Relaxed structures: Fm-3m NiSi2(111) on R-3m B13C2(0001)

7 cells of NiSi2(111) on 3 of B13C2(0001), with [12-3] along [1-100]; the film is strained by −2.8% and −2.8% in the plane and +2.3% along its normal. The learned potential PET-MAD placed the film on the substrate, for up to three pairs of terminations. DFT then relaxed up to 6 Å on each side of the interface, with the rest of the substrate held and the rest of the film rigid, and the same atoms of each slab alone.

The interface (117 B, 18 C, 28 Ni and 56 Si atoms), relaxed in r2SCAN+rVV10:
219
Lattice="0 9.7759 0 -8.4662 -4.8879 0 0 0 38.4" pbc="T T F"
B -4.648 -0.583 7.388
B -7.47 4.305 7.388
B -1.826 4.305 7.388
B -3.017 -0.52 7.847
B -5.839 4.368 7.847
B -0.195 4.368 7.847
B -7.858 -1.979 7.913
B -3.878 -2.015 7.852
B -6.7 2.873 7.852
B -5.036 2.909 7.913
B -1.056 2.873 7.852
B -2.214 7.797 7.913
C -5.665 0.011 8.372
C -0.021 0.011 8.372
C -2.843 4.899 8.372
B -7.072 -0.683 8.728
B -1.428 -0.683 8.728
B -5.765 1.576 8.725
B -0.121 1.576 8.725
B -4.25 4.205 8.728
B -2.943 6.464 8.725
B -4.373 -0.735 9.093
B -7.195 4.153 9.093
B -1.551 4.153 9.093
B -7.085 -2.428 9.357
B -4.263 2.46 9.357
B -1.441 7.348 9.357
B -4.346 -2.479 9.514
B -2.85 0.115 9.513
B -7.168 2.409 9.514
B -1.523 2.409 9.514
B -5.672 5.003 9.513
B -0.028 5.003 9.513
C -5.748 -3.198 9.756
C -2.926 1.69 9.756
C -0.104 6.577 9.756
B -7.565 -1.067 10.477
B -1.92 -1.067 10.477
B -5.679 2.196 10.476
B -0.035 2.196 10.476
B -4.742 3.821 10.477
B -2.857 7.084 10.476
B -3.717 -1.113 10.579
B -6.539 3.775 10.579
B -0.895 3.775 10.579
B -5.743 -3.188 11.199
B -2.921 1.7 11.199
B -0.099 6.588 11.199
B -6.537 -0.515 11.824
B -4.751 -0.515 11.824
B -0.893 -0.515 11.824
B -5.644 1.031 11.824
B 0 1.031 11.824
B -7.573 4.372 11.824
B -3.715 4.372 11.824
B -1.929 4.372 11.824
B -2.822 5.919 11.824
C -5.644 -3.259 12.616
C -2.822 1.629 12.616
C 0 6.517 12.616
B -7.012 -4.048 12.892
B -5.644 -1.679 12.892
B -7.098 0.84 12.892
B -4.19 0.84 12.892
B -1.454 0.84 12.892
B -2.822 3.209 12.892
B -4.276 5.728 12.892
B -1.368 5.728 12.892
B 0 8.097 12.892
B -7.098 -0.84 13.493
B -4.19 -0.84 13.493
B -1.454 -0.84 13.493
B -5.644 1.679 13.493
B 0 1.679 13.493
B -7.012 4.048 13.493
B -4.276 4.048 13.493
B -1.368 4.048 13.493
B -2.822 6.567 13.493
C -2.822 -1.629 13.769
C -5.644 3.259 13.769
C 0 3.259 13.769
B -5.642 -1.034 14.556
B -6.561 0.522 14.565
B -4.746 0.525 14.575
B -0.914 0.526 14.566
B -2.825 3.848 14.576
B -7.566 5.399 14.555
B -3.727 5.419 14.574
B -1.923 5.415 14.567
B -0.004 8.731 14.564
B -2.84 -1.629 15.201
B -5.629 3.253 15.201
B -0.053 3.278 15.182
B -5.642 -2.201 15.849
B -6.546 5.977 15.834
B -0.006 7.561 15.85
B -7.569 1.099 15.852
B -3.749 1.113 15.896
B -1.912 1.092 15.875
B -2.826 2.698 15.897
B -4.715 5.998 15.895
B -0.927 6 15.863
C -0.044 3.279 16.614
C -2.839 -1.626 16.655
C -5.636 3.252 16.655
B -7.137 -2.409 16.788
B -2.845 -0.047 16.92
B -7.008 2.458 16.941
B -1.377 2.455 16.919
B -5.636 4.831 16.934
B -0.025 4.846 16.944
B -4.221 -2.377 16.967
B -4.256 2.481 16.958
B -1.47 7.36 16.961
B -5.735 -1.514 17.505
B -7.009 0.788 17.494
B -7.161 5.634 17.492
B -1.49 5.679 17.518
B 0.001 8.195 17.489
B -1.358 0.722 17.564
B -4.317 0.799 17.616
B -2.782 3.347 17.629
B -4.186 5.716 17.619
C -5.709 0.018 17.944
C 0 9.714 17.903
C -2.819 4.937 18.006
B -6.731 -2.714 18.414
B -5.721 5.584 18.484
B -4.966 -2.641 18.561
B -2.82 0.581 18.568
B -7.55 2.11 18.627
B -1.834 2.084 18.591
B -3.644 2.154 18.583
B -0.02 5.469 18.615
B -0.884 7.038 18.64
Si -0.028 2.325 19.556
Si -8.214 3.886 19.613
Si -6.49 0.135 19.667
Si -2.074 5.419 19.72
Si -3.121 -0.72 20.036
Si -4.468 2.875 20.201
Si -5.572 6.161 20.358
Ni -0.155 4.388 20.578
Ni -1.541 7.599 20.65
Ni -6.563 2.219 20.677
Ni -5.089 -1.443 20.853
Ni -2.744 1.429 20.887
Ni -7.639 -4.173 21.068
Ni -3.924 4.848 21.115
Si -4.81 0.751 21.529
Si -2.173 3.52 21.548
Si -7.173 -2.002 21.585
Si -1.183 -0.033 21.62
Si -8.408 1.456 21.695
Si -6.028 4.179 21.721
Si -3.473 6.953 21.657
Si -0.274 4.252 23.022
Si -5.125 -1.386 23.124
Si -2.706 1.431 23.109
Si -6.413 2.112 23.069
Si -1.509 7.676 23.062
Si -7.583 -4.198 23.259
Si -3.9 4.889 23.285
Ni -4.76 0.736 23.922
Ni -7.16 -2.056 23.97
Ni -1.146 -0.025 24.011
Ni -8.38 1.417 24.035
Ni -2.251 3.506 23.996
Ni -3.503 7.018 24.021
Ni -5.941 4.17 24.055
Si -3.156 -0.658 24.809
Si -6.753 0.024 24.805
Si -0.694 2.092 24.799
Si -4.299 2.794 24.791
Si -7.971 3.502 24.829
Si -1.909 5.601 24.831
Si -5.544 6.31 24.77
Si -7.16 -2.079 26.329
Si -1.113 0.016 26.329
Si -4.741 0.714 26.329
Si -8.369 1.413 26.329
Si -2.322 3.507 26.329
Si -5.95 4.206 26.329
Si -3.531 6.999 26.329
Ni -3.129 -0.683 27.133
Ni -6.757 0.015 27.133
Ni -0.71 2.11 27.133
Ni -4.339 2.809 27.133
Ni -7.967 3.507 27.133
Ni -1.92 5.602 27.133
Ni -5.548 6.3 27.133
Si -7.563 -4.174 27.977
Si -5.144 -1.381 27.977
Si -2.726 1.412 27.977
Si -6.354 2.111 27.977
Si -0.307 4.205 27.977
Si -3.935 4.904 27.977
Si -1.516 7.697 27.977
Si -3.127 -0.681 29.503
Si -6.756 0.017 29.503
Si -0.709 2.112 29.503
Si -4.337 2.81 29.503
Si -7.965 3.509 29.503
Si -1.918 5.603 29.503
Si -5.546 6.302 29.503
Ni -7.563 -4.173 30.275
Ni -5.144 -1.38 30.275
Ni -2.725 1.413 30.275
Ni -6.353 2.112 30.275
Ni -0.306 4.206 30.275
Ni -3.934 4.905 30.275
Ni -1.515 7.698 30.275
Si -7.16 -2.077 31.076
Si -1.112 0.018 31.076
Si -4.741 0.716 31.076
Si -8.369 1.414 31.076
Si -2.322 3.509 31.076
Si -5.95 4.207 31.076
Si -3.531 7 31.076

The strained slab of Fm-3m NiSi2(111) alone (28 Ni and 56 Si atoms), relaxed in r2SCAN+rVV10:
84
Lattice="0 9.7759 0 -8.4662 -4.8879 0 0 0 25.6" pbc="T T F"
Si -3.116 -0.697 7.362
Si -6.744 0.001 7.362
Si -0.697 2.096 7.362
Si -4.325 2.794 7.362
Si -7.954 3.492 7.362
Si -1.906 5.587 7.362
Si -5.535 6.285 7.362
Ni -7.552 -4.191 8.109
Ni -5.133 -1.398 8.109
Ni -2.714 1.395 8.109
Ni -6.342 2.094 8.109
Ni -0.295 4.188 8.109
Ni -3.923 4.887 8.109
Ni -1.504 7.68 8.109
Si -7.149 -2.096 8.858
Si -1.102 -0.002 8.858
Si -4.73 0.697 8.858
Si -8.359 1.395 8.858
Si -2.311 3.49 8.858
Si -5.94 4.188 8.858
Si -3.521 6.981 8.858
Si -7.55 -4.195 10.397
Si -5.131 -1.402 10.397
Si -2.712 1.391 10.397
Si -6.34 2.09 10.397
Si -0.293 4.185 10.397
Si -3.921 4.883 10.397
Si -1.502 7.676 10.397
Ni -7.149 -2.098 11.224
Ni -1.102 -0.003 11.224
Ni -4.73 0.695 11.224
Ni -8.358 1.394 11.224
Ni -2.311 3.488 11.224
Ni -5.94 4.187 11.224
Ni -3.521 6.98 11.224
Si -3.12 -0.699 12.04
Si -6.748 -0.001 12.04
Si -0.701 2.094 12.04
Si -4.329 2.793 12.04
Si -7.957 3.491 12.04
Si -1.91 5.586 12.04
Si -5.538 6.284 12.04
Si -7.155 -2.095 13.556
Si -1.107 0 13.556
Si -4.736 0.699 13.556
Si -8.364 1.397 13.556
Si -2.317 3.492 13.556
Si -5.945 4.19 13.556
Si -3.526 6.983 13.556
Ni -3.124 -0.699 14.36
Ni -6.752 0 14.36
Ni -0.705 2.094 14.36
Ni -4.333 2.793 14.36
Ni -7.962 3.491 14.36
Ni -1.914 5.586 14.36
Ni -5.543 6.284 14.36
Si -7.558 -4.19 15.204
Si -5.139 -1.397 15.204
Si -2.72 1.397 15.204
Si -6.349 2.095 15.204
Si -0.301 4.19 15.204
Si -3.93 4.888 15.204
Si -1.511 7.681 15.204
Si -3.122 -0.697 16.73
Si -6.751 0.001 16.73
Si -0.703 2.096 16.73
Si -4.332 2.794 16.73
Si -7.96 3.493 16.73
Si -1.913 5.588 16.73
Si -5.541 6.286 16.73
Ni -7.557 -4.189 17.503
Ni -5.138 -1.396 17.503
Ni -2.72 1.397 17.503
Ni -6.348 2.096 17.503
Ni -0.301 4.191 17.503
Ni -3.929 4.889 17.503
Ni -1.51 7.682 17.503
Si -7.154 -2.093 18.304
Si -1.107 0.002 18.304
Si -4.736 0.7 18.304
Si -8.364 1.398 18.304
Si -2.317 3.493 18.304
Si -5.945 4.191 18.304
Si -3.526 6.984 18.304

The interface (117 B, 18 C, 28 Ni and 56 Si atoms), relaxed in r2SCAN+rVV10:
219
Lattice="0 9.7759 0 -8.4662 -4.8879 0 0 0 38.4" pbc="T T F"
B -7.65 -2.092 7.433
B -3.637 -2.091 7.433
B -8.465 -0.681 7.444
B -2.821 -0.681 7.444
B -6.459 2.797 7.433
B -4.828 2.796 7.433
B -0.815 2.797 7.433
B -5.643 4.207 7.444
B -2.006 7.684 7.433
C -5.645 0.007 8.232
C -0.001 0.007 8.232
C -2.823 4.895 8.232
B -8.465 -3.346 8.339
B -6.974 -0.763 8.343
B -4.313 -0.762 8.346
B -1.33 -0.763 8.343
B -5.643 1.542 8.339
B -7.135 4.126 8.346
B -4.152 4.125 8.343
B -1.491 4.126 8.346
B -2.821 6.43 8.339
B -6.988 -2.478 8.971
B -4.3 -2.475 8.972
B -2.823 0.084 8.984
B -7.122 2.413 8.972
B -4.166 2.41 8.971
B -1.478 2.413 8.972
B -5.645 4.972 8.984
B -0.001 4.972 8.984
B -1.344 7.298 8.971
C -5.643 -3.249 9.298
C -2.821 1.639 9.298
C 0.001 6.527 9.298
B -7.549 -1.097 10.032
B -3.74 -1.096 10.031
B -1.905 -1.097 10.032
B -5.644 2.2 10.029
B 0 2.2 10.029
B -6.562 3.792 10.031
B -4.727 3.79 10.032
B -0.918 3.792 10.031
B -2.822 7.088 10.029
B -5.644 -3.234 10.741
B -2.822 1.653 10.741
B 0 6.541 10.741
B -4.732 -0.525 11.349
B -5.644 1.054 11.349
B 0 1.054 11.349
B -7.554 4.363 11.349
B -1.91 4.363 11.349
B -2.822 5.942 11.349
B -6.555 -0.526 11.351
B -0.911 -0.526 11.351
B -3.733 4.362 11.351
C -5.644 -3.259 12.156
C -2.822 1.629 12.156
C 0 6.517 12.156
B -7.012 -4.048 12.432
B -5.644 -1.679 12.432
B -7.098 0.84 12.432
B -4.19 0.84 12.432
B -1.454 0.84 12.432
B -2.822 3.209 12.432
B -4.276 5.728 12.432
B -1.368 5.728 12.432
B 0 8.097 12.432
B -7.098 -0.84 13.033
B -4.19 -0.84 13.033
B -1.454 -0.84 13.033
B -5.644 1.679 13.033
B 0 1.679 13.033
B -7.012 4.048 13.033
B -4.276 4.048 13.033
B -1.368 4.048 13.033
B -2.822 6.567 13.033
C -2.822 -1.629 13.309
C -5.644 3.259 13.309
C 0 3.259 13.309
B -5.647 -1.051 14.114
B -6.541 0.527 14.078
B -4.74 0.523 14.111
B -0.912 0.518 14.113
B -2.82 3.832 14.117
B -7.551 5.413 14.134
B -3.733 5.408 14.124
B -1.931 5.41 14.085
B -0.002 8.74 14.103
B -8.461 -1.71 14.726
B -2.821 -1.625 14.729
B -5.622 3.293 14.744
B -7.553 1.123 15.307
B -0.888 6.003 15.307
B -5.636 -2.195 15.427
B -3.745 1.09 15.424
B -1.923 1.083 15.429
B -2.829 2.681 15.437
B -0.002 7.58 15.39
B -6.553 5.984 15.466
B -4.715 5.986 15.452
C -8.462 -1.681 16.168
C -5.644 3.28 16.205
C -2.804 8.131 16.172
B -8.456 -0.084 16.326
B -7.018 2.482 16.445
B -7.076 -2.412 16.507
B -4.172 -2.402 16.459
B -2.836 -0.084 16.489
B -1.375 2.437 16.489
B -4.282 2.469 16.499
B -1.446 7.358 16.468
B -5.618 4.859 16.555
B -6.979 0.736 16.898
B -1.502 5.597 16.873
B -5.614 -1.525 17.104
B -1.359 0.728 17.094
B -4.329 0.765 17.113
B -2.825 3.322 17.144
B 0 8.198 17.059
B -7.076 -4.081 17.208
B -4.122 5.708 17.167
C -2.777 4.895 17.442
C -5.689 0.025 17.453
C -8.459 4.823 17.558
B -8.447 0.442 17.976
B -7.615 1.997 18.037
B -4.667 -2.634 18.142
B -2.857 0.571 18.131
B -3.718 2.093 18.105
B -1.972 2.092 18.09
B -0.872 6.888 18.13
B -6.462 -2.633 18.168
B -5.56 5.583 18.175
B -1.724 5.383 18.584
B -6.65 0.467 18.677
B -8.211 5.001 19.04
Si -3.314 -1.752 19.535
Si -7.187 -1.316 19.594
Si -0.915 1.621 19.669
Si -7.849 2.462 19.936
Si -4.386 1.785 19.962
Si -5.552 5.008 20.04
Si -1.902 4.299 20.152
Ni -1.584 6.689 20.38
Ni -2.74 0.237 20.56
Ni -5.234 -2.496 20.675
Ni -6.359 0.907 20.755
Ni -7.552 4.429 20.847
Ni -3.911 3.761 21.006
Ni -0.282 3.146 21.121
Si -3.53 5.939 21.408
Si -4.721 -0.451 21.451
Si -1.144 8.681 21.482
Si -7.173 -3.225 21.631
Si -8.426 0.39 21.558
Si -2.342 2.272 21.609
Si -5.939 3.024 21.59
Si -1.541 6.605 22.886
Si -5.159 -2.525 22.985
Si -2.74 0.21 22.952
Si -6.361 0.925 23.049
Si -7.594 4.46 23.093
Si -3.937 3.745 23.195
Si -0.292 3.054 23.274
Ni -4.738 -0.456 23.886
Ni -8.407 0.33 23.939
Ni -5.976 3.03 23.939
Ni -3.512 5.887 23.854
Ni -1.145 8.633 23.906
Ni -7.116 -3.248 23.989
Ni -2.345 2.286 23.952
Si -6.76 -1.113 24.711
Si -0.703 0.937 24.732
Si -4.359 1.632 24.73
Si -1.939 4.455 24.712
Si -5.516 5.145 24.718
Si -3.139 7.947 24.741
Si -7.993 2.382 24.753
Si -7.164 -3.219 26.25
Si -4.745 -0.425 26.25
Si -8.374 0.273 26.25
Si -2.326 2.368 26.25
Si -5.955 3.066 26.25
Si -3.536 5.859 26.25
Si -1.117 8.652 26.25
Ni -6.762 -1.124 27.054
Ni -0.715 0.971 27.054
Ni -4.343 1.669 27.054
Ni -7.971 2.367 27.054
Ni -1.924 4.462 27.054
Ni -5.553 5.16 27.054
Ni -3.134 7.953 27.054
Si -5.149 -2.52 27.898
Si -2.73 0.273 27.898
Si -6.359 0.971 27.898
Si -0.311 3.066 27.898
Si -3.94 3.764 27.898
Si -7.568 4.462 27.898
Si -1.521 6.557 27.898
Si -6.76 -1.123 29.424
Si -0.713 0.972 29.424
Si -4.341 1.671 29.424
Si -7.97 2.369 29.424
Si -1.922 4.464 29.424
Si -5.551 5.162 29.424
Si -3.132 7.955 29.424
Ni -5.148 -2.519 30.197
Ni -2.729 0.274 30.197
Ni -6.358 0.972 30.197
Ni -0.31 3.067 30.197
Ni -3.939 3.765 30.197
Ni -7.567 4.463 30.197
Ni -1.52 6.558 30.197
Si -7.164 -3.217 30.998
Si -4.745 -0.424 30.998
Si -8.373 0.274 30.998
Si -2.326 2.369 30.998
Si -5.955 3.067 30.998
Si -3.536 5.861 30.998
Si -1.117 8.654 30.998

The interface (117 B, 18 C, 28 Ni and 56 Si atoms), relaxed in r2SCAN+rVV10:
219
Lattice="0 9.7759 0 -8.4662 -4.8879 0 0 0 38.4" pbc="T T F"
C -5.641 -0.007 7.492
C -8.463 4.881 7.492
C -2.819 4.881 7.492
B -8.464 -3.412 7.811
B -4.356 -0.751 7.804
B -6.923 -0.748 7.812
B -5.642 1.476 7.811
B -7.178 4.137 7.804
B -4.101 4.139 7.812
B -1.534 4.137 7.804
B -2.82 6.364 7.811
B -1.279 9.027 7.812
B -7.027 -2.465 8.272
B -8.464 0.022 8.268
B -2.82 0.022 8.268
C -8.462 1.62 8.285
C -2.818 1.62 8.285
B -7.076 2.425 8.265
B -4.205 2.423 8.272
B -1.432 2.425 8.265
B -5.642 4.91 8.268
C -5.64 6.508 8.285
B -4.254 7.313 8.265
B -1.383 7.31 8.272
B -7.586 -1.128 9.323
B -3.703 -1.128 9.322
B -5.645 2.237 9.323
B -0.001 2.237 9.323
B -6.525 3.76 9.322
B -4.764 3.76 9.323
B -0.881 3.76 9.322
B -2.823 7.125 9.323
B -1.942 8.648 9.323
B -5.652 -3.246 9.755
B -2.83 1.642 9.755
B -0.008 6.53 9.755
B -6.528 -0.51 10.553
B -4.755 -0.51 10.552
B -0.884 -0.51 10.553
B -5.643 1.02 10.555
B 0.001 1.02 10.555
B -7.577 4.378 10.552
B -3.706 4.378 10.553
B -1.933 4.378 10.552
B -2.821 5.908 10.555
C -5.645 -3.258 11.222
C -2.823 1.63 11.222
C -0.001 6.518 11.222
B -7.012 -4.048 11.597
B -5.644 -1.679 11.597
B -7.098 0.84 11.597
B -4.19 0.84 11.597
B -1.454 0.84 11.597
B -2.822 3.209 11.597
B -4.276 5.728 11.597
B -1.368 5.728 11.597
B 0 8.097 11.597
B -7.098 -0.84 12.197
B -4.19 -0.84 12.197
B -1.454 -0.84 12.197
B -5.644 1.679 12.197
B 0 1.679 12.197
B -7.012 4.048 12.197
B -4.276 4.048 12.197
B -1.368 4.048 12.197
B -2.822 6.567 12.197
C -2.822 -1.629 12.473
C -5.644 3.259 12.473
C 0 3.259 12.473
B -7.573 -4.372 13.265
B -5.644 -1.031 13.265
B -6.537 0.516 13.265
B -4.751 0.515 13.265
B -0.893 0.515 13.265
B -2.822 3.857 13.265
B -3.715 5.403 13.265
B -1.929 5.403 13.265
B 0 8.745 13.265
B -2.822 -1.629 13.91
B -5.644 3.259 13.91
B 0 3.259 13.91
B -6.573 -3.759 14.515
B -5.656 -2.205 14.507
B -3.701 1.104 14.54
B -2.793 2.669 14.545
B -4.731 6.004 14.532
B -7.57 1.085 14.629
B -1.861 1.101 14.6
B -0.02 7.55 14.624
B -0.943 5.976 14.651
C -0.02 3.281 15.34
C -2.811 -1.614 15.36
C -5.65 3.264 15.353
B -4.25 2.466 15.546
B -7.118 -2.386 15.553
B -4.204 -2.389 15.562
B -2.79 -0.029 15.637
B -5.66 4.873 15.579
B -7.017 2.434 15.668
B -1.332 2.448 15.661
B -0.011 4.835 15.693
B -1.472 7.34 15.729
B -5.661 -1.528 16.146
B -7.142 -4.055 16.166
B -4.275 0.823 16.197
B -2.783 3.301 16.205
B -4.188 5.731 16.196
B -6.968 0.738 16.335
B 0 8.169 16.316
B -1.288 0.75 16.352
B -1.494 5.64 16.41
C -5.567 -0.003 16.658
C -8.369 4.834 16.733
C -2.9 4.882 16.711
B -4.819 -2.677 17.173
B -6.595 -2.645 17.185
B -3.667 2.182 17.246
B -5.712 5.668 17.18
B -2.815 0.659 17.267
B -7.545 2.08 17.35
B -1.823 2.122 17.338
B -8.448 0.498 17.389
B -0.827 6.966 17.392
B -3.682 4.015 17.65
B -5.079 -0.548 18.046
B -5.656 4.287 17.95
B -7.434 4.686 18.064
B -4.825 2.924 18.265
B -4.002 -1.957 18.392
B -3.208 -0.489 18.399
B -6.617 3.023 18.439
B -7.48 -2.09 18.523
B -8.406 -0.603 18.734
B -0.792 2.591 18.659
B -2.473 7.933 19.099
Si -7.86 -3.801 19.625
Si -6.448 -0.564 19.642
Si -0.58 7.197 19.682
Si -1.647 3.822 20.005
Si -4.002 6.604 20.064
Si -2.842 0.174 20.232
Si -5.225 2.904 20.185
Ni -7.349 3.655 20.54
Ni -8.461 0.307 20.741
Ni -6.181 -2.579 20.783
Ni -1.234 1.666 20.82
Ni -3.63 4.472 20.852
Ni -4.895 0.85 21.008
Ni -2.384 7.883 21.132
Si -5.738 5.101 21.482
Si -0.765 -0.432 21.578
Si -6.895 1.632 21.597
Si -3.245 2.337 21.635
Si -8.102 -1.802 21.656
Si -4.5 -1.241 21.67
Si -1.981 5.803 21.687
Si -7.29 3.722 22.993
Si -6.104 -2.584 23.09
Si -1.215 1.644 23.125
Si -3.647 4.428 23.135
Si -0.002 5.138 23.101
Si -4.881 0.887 23.216
Si -2.417 7.899 23.3
Ni -5.686 5.093 23.926
Ni -8.087 -1.842 23.999
Ni -4.476 -1.213 24.031
Ni -0.784 -0.44 23.986
Ni -6.887 1.66 23.985
Ni -3.249 2.319 23.986
Ni -2.016 5.775 24.039
Si -7.661 -3.946 24.801
Si -6.474 -0.458 24.8
Si -2.834 0.221 24.777
Si -5.263 3.029 24.794
Si -1.634 3.697 24.823
Si -4.061 6.47 24.788
Si -0.417 7.224 24.805
Si -8.077 -1.866 26.321
Si -4.449 -1.168 26.321
Si -0.82 -0.47 26.321
Si -6.867 1.625 26.321
Si -3.239 2.323 26.321
Si -5.658 5.117 26.321
Si -2.03 5.815 26.321
Ni -7.673 -3.961 27.125
Ni -6.463 -0.469 27.125
Ni -2.835 0.229 27.125
Ni -5.254 3.022 27.125
Ni -1.625 3.72 27.125
Ni -4.044 6.514 27.125
Ni -0.416 7.212 27.125
Si -6.061 -2.564 27.969
Si -4.851 0.927 27.969
Si -1.223 1.625 27.969
Si -7.27 3.72 27.969
Si -3.642 4.419 27.969
Si -0.013 5.117 27.969
Si -2.432 7.91 27.969
Si -7.675 -3.961 29.495
Si -6.466 -0.47 29.495
Si -2.837 0.229 29.495
Si -5.256 3.022 29.495
Si -1.628 3.72 29.495
Si -4.047 6.513 29.495
Si -0.418 7.211 29.495
Ni -6.062 -2.564 30.267
Ni -4.852 0.927 30.267
Ni -1.224 1.625 30.267
Ni -7.271 3.72 30.267
Ni -3.643 4.418 30.267
Ni -0.015 5.117 30.267
Ni -2.433 7.91 30.267
Si -8.078 -1.866 31.068
Si -4.45 -1.167 31.068
Si -0.822 -0.469 31.068
Si -6.869 1.626 31.068
Si -3.24 2.324 31.068
Si -5.659 5.117 31.068
Si -2.031 5.815 31.068
